Relaxed structures from a DFT study of an adlayer of dmbd on Al-terminated RuAl(100)

They can include metastable forms and reference structures, such as a clean host or a free molecule. Learned potentials proposed many of the starting structures, and made any amorphous part.

A slab (Al48C36H60Ru36), relaxed in rev-vdW-DF2 with the first 48 atoms held:
180
Lattice="10.7907 0 0 -4.1503 9.9606 0 0 0 30" pbc="T T F"
Al 0 0 6
Al 4.15 0.83 6
Al 8.3 1.66 6
Al 1.66 2.49 6
Al 5.81 3.32 6
Al -0.83 4.15 6
Al 3.32 4.98 6
Al 7.471 5.81 6
Al 0.83 6.64 6
Al 4.98 7.471 6
Al -1.66 8.3 6
Al 2.49 9.131 6
Ru 2.075 0.415 7.496
Ru 6.225 1.245 7.496
Ru -0.415 2.075 7.496
Ru 3.735 2.905 7.496
Ru 7.886 3.735 7.496
Ru 1.245 4.565 7.496
Ru 5.395 5.395 7.496
Ru -1.245 6.225 7.496
Ru 2.905 7.056 7.496
Ru 7.055 7.886 7.496
Ru 0.415 8.716 7.496
Ru 4.565 9.546 7.496
Al 0 0 8.993
Al 4.15 0.83 8.993
Al 8.3 1.66 8.993
Al 1.66 2.49 8.993
Al 5.81 3.32 8.993
Al -0.83 4.15 8.993
Al 3.32 4.98 8.993
Al 7.471 5.81 8.993
Al 0.83 6.64 8.993
Al 4.98 7.471 8.993
Al -1.66 8.3 8.993
Al 2.49 9.131 8.993
Ru 2.075 0.415 10.489
Ru 6.225 1.245 10.489
Ru -0.415 2.075 10.489
Ru 3.735 2.905 10.489
Ru 7.886 3.735 10.489
Ru 1.245 4.565 10.489
Ru 5.395 5.395 10.489
Ru -1.245 6.225 10.489
Ru 2.905 7.056 10.489
Ru 7.055 7.886 10.489
Ru 0.415 8.716 10.489
Ru 4.565 9.546 10.489
Al 1.648 2.462 11.944
Al 3.33 5.009 11.943
Al 10.778 0.019 11.955
Al 4.187 0.797 12.004
Al 8.27 1.698 12.023
Al 5.88 3.309 12.008
Al -0.897 4.162 12.008
Al 7.503 5.772 12.023
Al 0.794 6.672 12.005
Al 4.992 7.453 11.955
Al -1.611 8.261 11.998
Al 2.441 9.169 11.998
Ru 3.774 2.915 13.404
Ru 1.207 4.555 13.411
Ru 2.103 0.363 13.463
Ru -0.458 2.123 13.528
Ru 5.438 5.348 13.523
Ru 2.877 7.106 13.466
Ru 7.107 7.877 13.451
Ru 4.515 9.554 13.453
Ru 6.215 1.266 13.612
Ru -1.234 6.203 13.616
Ru 0.414 8.715 13.618
Ru 7.889 3.735 13.704
Al 1.672 2.469 14.673
Al 3.312 4.999 14.671
Al 4.989 7.471 14.686
Al 6.632 9.959 14.686
Al 4.092 0.886 15.015
Al 0.888 6.586 15.021
Al 8.316 1.608 15.087
Al 7.454 5.86 15.083
Al -1.609 8.24 15.075
Al 2.438 9.19 15.072
Al 5.776 3.251 15.152
Al -0.792 4.22 15.165
H 2.941 2.707 16.277
H 2.021 4.768 16.282
C 3.146 1.693 16.721
C 1.825 5.78 16.734
H 6.611 7.625 16.66
H 5.005 9.809 16.668
H 2.186 1.149 16.776
H 2.789 6.318 16.78
C 8.88 0.884 16.967
C 6.879 6.588 16.959
H 3.593 8.281 17.037
H -2.775 9.148 17.037
H 0.09 2.969 17.095
H 4.868 4.497 17.064
C -1.835 8.541 17.095
C 2.654 8.888 17.09
H 9.813 1.416 17.209
C 5.416 3.526 17.151
C -0.44 3.95 17.17
H 5.942 6.059 17.195
H 1.841 8.192 17.346
H -1.025 9.238 17.357
H -1.444 3.656 17.531
H 6.412 3.839 17.515
C 7.964 0.851 18.122
C 3.652 1.975 18.089
C 1.329 5.497 18.105
C 7.788 6.618 18.119
C 2.786 9.912 18.148
C -1.976 7.519 18.153
C 4.72 2.791 18.266
C 0.265 4.677 18.288
H 2.097 0.71 18.92
H 2.875 6.781 18.916
H 0.012 7.708 18.913
H 0.789 9.724 18.886
H 8.234 2.814 18.971
H 7.597 4.647 18.977
C 2.81 1.479 19.245
H 5.009 8.347 19.234
C 8.297 1.756 19.265
C 7.451 5.702 19.253
C 2.176 6.003 19.254
C -1.013 7.631 19.297
H 6.541 9.4 19.319
C 1.81 9.803 19.282
H 6.386 5.807 19.508
H 9.342 1.59 19.576
H 2.22 2.309 19.674
C 5.114 3.215 19.655
C -0.124 4.238 19.678
H 2.783 5.182 19.677
H 0.155 3.178 19.826
H 6.202 3.219 19.794
H -1.209 4.288 19.836
H 4.781 4.254 19.841
C 5.848 8.723 19.824
H -1.211 8.55 19.88
H 1.995 8.883 19.867
H 5.979 0.696 19.967
H -1.04 6.778 19.983
H 3.401 1.053 20.07
H 7.662 1.612 20.144
H 1.585 6.426 20.081
H 8.033 5.897 20.161
H 4.674 2.589 20.44
H 0.366 4.817 20.471
H 4.277 7.095 21.108
C 6.032 8.351 21.101
H 0.304 0.936 21.254
C 5.126 7.342 21.759
C 0.865 0.22 21.858
C -3.629 8.883 21.904
H 5.666 6.405 21.981
H 2.931 9.934 22.096
H -2.531 7.041 22.213
H 1.719 0.603 22.421
H 8.631 0.802 22.39
H 8.535 3.151 22.485
H 4.805 3.613 22.572
H 4.734 7.717 22.719
C 7.628 0.624 22.798
C -2.891 7.91 22.789
C 7.51 3.101 22.86
C 6.895 1.919 23.041
H 7.018 4.047 23.094
C 4.57 2.761 23.211
H -2.027 8.391 23.267
C 5.49 1.829 23.517
H 3.549 2.691 23.59
H 7.246 7.514 23.583
H 7.742 0.053 23.734
H 1.071 9.654 23.765
C 5.115 0.625 24.343
H 4.075 0.695 24.687
H 5.766 0.525 25.226
